Relaxed structures: Fm-3m Pd(100) on 4H SiC(11-20)

14 cells of Pd(100) on 2 of SiC(11-20), with [011] along [1-100]; the film is strained by +4.3% and −3.4% in the plane and −0.5% along its normal. The learned potential PET-MAD placed the film on the substrate, for up to three pairs of terminations. DFT then relaxed up to 6 Å on each side of the interface, with the rest of the substrate held and the rest of the film rigid, and the same atoms of each slab alone.

The interface (C96Pd84Si96), relaxed in r2SCAN+rVV10:
276
Lattice="5.3243 0 0 0 20.1256 0 0 0 43.2" pbc="T T F"
C 2.645 1.851 7.36
C 0.902 4.351 7.441
C 2.679 6.88 7.364
C 4.418 9.383 7.443
C 2.645 11.914 7.36
C 0.902 14.413 7.441
C 2.679 16.943 7.364
C 4.418 19.446 7.443
Si 2.85 0.123 7.602
Si 1.081 2.62 7.629
Si 2.468 5.153 7.605
Si 4.242 7.652 7.631
Si 2.85 10.186 7.602
Si 1.081 12.683 7.629
Si 2.468 15.216 7.605
Si 4.242 17.715 7.631
C 5.302 1.866 8.898
Si 3.545 2.509 8.851
C 3.55 4.388 8.896
Si 5.302 5.022 8.877
C 0.02 6.898 8.898
Si 1.777 7.544 8.851
C 1.769 9.423 8.895
Si 0.018 10.053 8.879
C 5.302 11.929 8.898
Si 3.545 12.572 8.851
C 3.55 14.45 8.896
Si 5.302 15.085 8.877
C 0.02 16.961 8.898
Si 1.777 17.607 8.851
C 1.769 19.485 8.895
Si 0.018 20.116 8.879
C 2.665 1.886 10.436
C 0.871 4.41 10.448
C 2.658 6.919 10.435
C 2.665 11.949 10.436
C 0.871 14.473 10.448
C 2.658 16.982 10.435
Si 0.885 2.518 10.466
Si 2.649 5.029 10.462
Si 4.438 7.549 10.467
C 4.45 9.441 10.45
Si 2.672 10.06 10.463
Si 0.885 12.581 10.466
Si 2.649 15.092 10.462
Si 4.438 17.612 10.467
C 4.45 19.504 10.45
Si 2.672 20.123 10.463
C 5.322 1.882 11.987
Si 3.547 2.513 11.98
C 3.547 4.406 11.984
Si 5.322 5.027 11.986
C 0.002 6.913 11.987
Si 1.776 7.545 11.98
C 1.777 9.437 11.984
Si 0.002 10.059 11.987
C 5.322 11.945 11.987
Si 3.547 12.576 11.98
C 3.547 14.469 11.984
Si 5.322 15.09 11.986
C 0.002 16.976 11.987
Si 1.776 17.608 11.98
C 1.777 19.5 11.984
Si 0.002 20.122 11.987
Si 2.662 -0.001 13.521
C 2.662 1.884 13.521
Si 0.887 2.515 13.521
C 0.887 4.407 13.521
Si 2.662 5.03 13.521
C 2.662 6.916 13.521
Si 4.437 7.546 13.521
C 4.437 9.438 13.521
Si 2.662 10.062 13.521
C 2.662 11.947 13.521
Si 0.887 12.578 13.521
C 0.887 14.47 13.521
Si 2.662 15.093 13.521
C 2.662 16.979 13.521
Si 4.437 17.609 13.521
C 4.437 19.501 13.521
Si 0 -0.001 15.058
C 0 1.884 15.058
Si 3.549 2.515 15.058
C 3.549 4.407 15.058
Si 0 5.03 15.058
C 0 6.916 15.058
Si 1.775 7.546 15.058
C 1.775 9.438 15.058
Si 0 10.062 15.058
C 0 11.947 15.058
Si 3.549 12.578 15.058
C 3.549 14.47 15.058
Si 0 15.093 15.058
C 0 16.979 15.058
Si 1.775 17.609 15.058
C 1.775 19.501 15.058
Si 2.662 -0.001 16.595
C 2.662 1.884 16.595
Si 0.887 2.515 16.595
C 0.887 4.407 16.595
Si 2.662 5.03 16.595
C 2.662 6.916 16.595
Si 4.437 7.546 16.595
C 4.437 9.438 16.595
Si 2.662 10.062 16.595
C 2.662 11.947 16.595
Si 0.887 12.578 16.595
C 0.887 14.47 16.595
Si 2.662 15.093 16.595
C 2.662 16.979 16.595
Si 4.437 17.609 16.595
C 4.437 19.501 16.595
Si 0 -0.001 18.132
C 0 1.884 18.132
Si 3.549 2.515 18.132
C 3.549 4.407 18.132
Si 0 5.03 18.132
C 0 6.916 18.132
Si 1.775 7.546 18.132
C 1.775 9.438 18.132
Si 0 10.062 18.132
C 0 11.947 18.132
Si 3.549 12.578 18.132
C 3.549 14.47 18.132
Si 0 15.093 18.132
C 0 16.979 18.132
Si 1.775 17.609 18.132
C 1.775 19.501 18.132
C 2.659 1.882 19.667
Si 0.885 2.512 19.671
C 0.886 4.404 19.666
Si 2.658 5.031 19.658
C 2.666 6.915 19.658
Si 4.438 7.549 19.665
C 4.445 9.439 19.67
Si 2.67 10.065 19.669
C 2.663 11.949 19.668
Si 0.886 12.576 19.679
C 0.883 14.469 19.674
Si 2.659 15.092 19.674
C 2.66 16.979 19.673
Si 4.437 17.606 19.677
C 4.438 19.501 19.673
Si 2.662 20.122 19.671
Si 0.004 0.002 21.208
C 5.318 1.889 21.214
Si 3.545 2.519 21.199
C 3.54 4.405 21.188
Si 5.309 5.035 21.188
C 0.006 6.912 21.197
Si 1.776 7.554 21.181
C 1.795 9.435 21.207
Si 0.023 10.063 21.205
C 0 11.943 21.222
Si 3.55 12.576 21.21
C 3.541 14.466 21.213
Si 5.314 15.087 21.216
C 5.321 16.977 21.222
Si 1.77 17.608 21.214
C 1.776 19.503 21.21
Si 2.672 0.022 22.75
C 2.636 1.896 22.733
C 0.878 4.42 22.733
Si 2.634 5.049 22.712
C 2.69 6.903 22.689
Si 4.44 7.549 22.738
C 4.467 9.408 22.73
C 2.648 11.914 22.722
C 0.887 14.43 22.75
C 2.67 16.959 22.744
C 4.422 19.496 22.745
Si 0.886 2.541 22.759
Si 2.719 10.053 22.751
Si 0.898 12.548 22.787
Si 2.637 15.081 22.763
Si 4.415 17.613 22.77
Si 0.039 0.058 24.202
C 5.257 1.89 24.203
Si 3.554 2.588 24.207
C 3.532 4.432 24.183
Si 5.244 5.095 24.181
C 0.043 6.945 24.242
Si 1.77 7.535 24.153
C 1.857 9.392 24.236
Si 0.105 9.969 24.244
C 5.27 11.832 24.215
Si 3.554 12.514 24.244
C 3.56 14.36 24.194
Si 5.263 15.081 24.222
C 0.041 16.913 24.192
Si 1.743 17.628 24.227
C 1.746 19.471 24.194
Pd 2.705 5.229 25.967
Pd 5.117 8.241 26.002
Pd 2.572 11.199 25.993
Pd 2.535 8.304 26.145
Pd 2.681 14.122 26.091
Pd 2.561 19.749 26.099
Pd 0.015 2.454 26.206
Pd 5.24 11.251 26.241
Pd 2.617 16.91 26.239
Pd 5.243 16.94 26.249
Pd 2.619 2.411 26.283
Pd 0.049 14.052 26.28
Pd 0.039 5.309 26.408
Pd 5.208 19.683 26.399
Pd 1.297 6.862 28.143
Pd 3.92 6.86 28.122
Pd 1.25 9.715 28.122
Pd 3.917 9.697 28.108
Pd 1.273 1.034 28.244
Pd 3.919 1.031 28.227
Pd 1.324 3.903 28.227
Pd 3.958 3.906 28.206
Pd 1.325 12.569 28.168
Pd 3.936 12.566 28.184
Pd 1.318 15.426 28.205
Pd 3.963 15.438 28.212
Pd 1.275 18.282 28.252
Pd 3.903 18.29 28.259
Pd 2.619 2.495 30.143
Pd 2.62 5.404 30.113
Pd 5.279 5.396 30.098
Pd 2.603 8.262 30.102
Pd 5.262 8.261 30.101
Pd 2.611 11.102 30.115
Pd 5.273 11.11 30.109
Pd 2.626 13.978 30.141
Pd 5.29 13.973 30.127
Pd 5.279 2.495 30.152
Pd 2.61 16.843 30.157
Pd 5.274 16.846 30.158
Pd 2.599 19.74 30.168
Pd 5.261 19.734 30.153
Pd 1.281 1.053 32.055
Pd 3.943 1.053 32.055
Pd 1.281 3.928 32.055
Pd 3.943 3.928 32.055
Pd 1.281 6.803 32.055
Pd 3.943 6.803 32.055
Pd 1.281 9.678 32.055
Pd 3.943 9.678 32.055
Pd 1.281 12.553 32.055
Pd 3.943 12.553 32.055
Pd 1.281 15.428 32.055
Pd 3.943 15.428 32.055
Pd 1.281 18.304 32.055
Pd 3.943 18.304 32.055
Pd 2.611 2.491 33.973
Pd 5.274 2.491 33.973
Pd 2.611 5.366 33.973
Pd 5.274 5.366 33.973
Pd 2.611 8.241 33.973
Pd 5.274 8.241 33.973
Pd 2.611 11.117 33.973
Pd 5.274 11.117 33.973
Pd 2.611 13.992 33.973
Pd 5.274 13.992 33.973
Pd 2.611 16.867 33.973
Pd 5.274 16.867 33.973
Pd 2.611 19.742 33.973
Pd 5.274 19.742 33.973
Pd 1.282 1.054 35.877
Pd 3.944 1.054 35.877
Pd 1.282 3.929 35.877
Pd 3.944 3.929 35.877
Pd 1.282 6.804 35.877
Pd 3.944 6.804 35.877
Pd 1.282 9.679 35.877
Pd 3.944 9.679 35.877
Pd 1.282 12.555 35.877
Pd 3.944 12.555 35.877
Pd 1.282 15.43 35.877
Pd 3.944 15.43 35.877
Pd 1.282 18.305 35.877
Pd 3.944 18.305 35.877

The strained slab of Fm-3m Pd(100) alone (Pd84), relaxed in r2SCAN+rVV10:
84
Lattice="5.3243 0 0 0 20.1256 0 0 0 23.04" pbc="T T F"
Pd 2.618 2.493 6.74
Pd 5.28 2.49 6.739
Pd 2.616 5.366 6.739
Pd 5.279 5.359 6.739
Pd 2.617 8.24 6.739
Pd 5.279 8.238 6.739
Pd 2.619 11.114 6.74
Pd 5.281 11.114 6.739
Pd 2.617 13.992 6.739
Pd 5.279 13.988 6.739
Pd 2.62 16.862 6.74
Pd 5.282 16.863 6.74
Pd 2.618 19.739 6.739
Pd 5.28 19.74 6.74
Pd 1.284 1.051 8.644
Pd 3.946 1.051 8.644
Pd 1.283 3.925 8.646
Pd 3.945 3.927 8.647
Pd 1.282 6.801 8.644
Pd 3.945 6.8 8.644
Pd 1.283 9.675 8.645
Pd 3.946 9.675 8.645
Pd 1.284 12.551 8.645
Pd 3.946 12.551 8.644
Pd 1.284 15.425 8.646
Pd 3.947 15.425 8.645
Pd 1.285 18.301 8.645
Pd 3.947 18.301 8.644
Pd 2.614 2.486 10.562
Pd 5.276 2.485 10.564
Pd 2.613 5.362 10.564
Pd 5.275 5.361 10.563
Pd 2.614 8.237 10.562
Pd 5.276 8.236 10.563
Pd 2.615 11.112 10.562
Pd 5.277 11.111 10.563
Pd 2.614 13.986 10.563
Pd 5.276 13.986 10.562
Pd 2.614 16.861 10.562
Pd 5.277 16.862 10.563
Pd 2.615 19.737 10.562
Pd 5.277 19.737 10.563
Pd 1.282 1.047 12.479
Pd 3.945 1.047 12.479
Pd 1.282 3.922 12.479
Pd 3.945 3.922 12.479
Pd 1.282 6.797 12.479
Pd 3.945 6.797 12.479
Pd 1.282 9.672 12.479
Pd 3.945 9.672 12.479
Pd 1.282 12.547 12.479
Pd 3.945 12.547 12.479
Pd 1.282 15.422 12.479
Pd 3.945 15.422 12.479
Pd 1.282 18.297 12.479
Pd 3.945 18.297 12.479
Pd 2.613 2.485 14.396
Pd 5.275 2.485 14.396
Pd 2.613 5.36 14.396
Pd 5.275 5.36 14.396
Pd 2.613 8.235 14.396
Pd 5.275 8.235 14.396
Pd 2.613 11.11 14.396
Pd 5.275 11.11 14.396
Pd 2.613 13.985 14.396
Pd 5.275 13.985 14.396
Pd 2.613 16.86 14.396
Pd 5.275 16.86 14.396
Pd 2.613 19.735 14.396
Pd 5.275 19.735 14.396
Pd 1.283 1.048 16.301
Pd 3.945 1.048 16.301
Pd 1.283 3.923 16.301
Pd 3.945 3.923 16.301
Pd 1.283 6.798 16.301
Pd 3.945 6.798 16.301
Pd 1.283 9.673 16.301
Pd 3.945 9.673 16.301
Pd 1.283 12.548 16.301
Pd 3.945 12.548 16.301
Pd 1.283 15.423 16.301
Pd 3.945 15.423 16.301
Pd 1.283 18.298 16.301
Pd 3.945 18.298 16.301
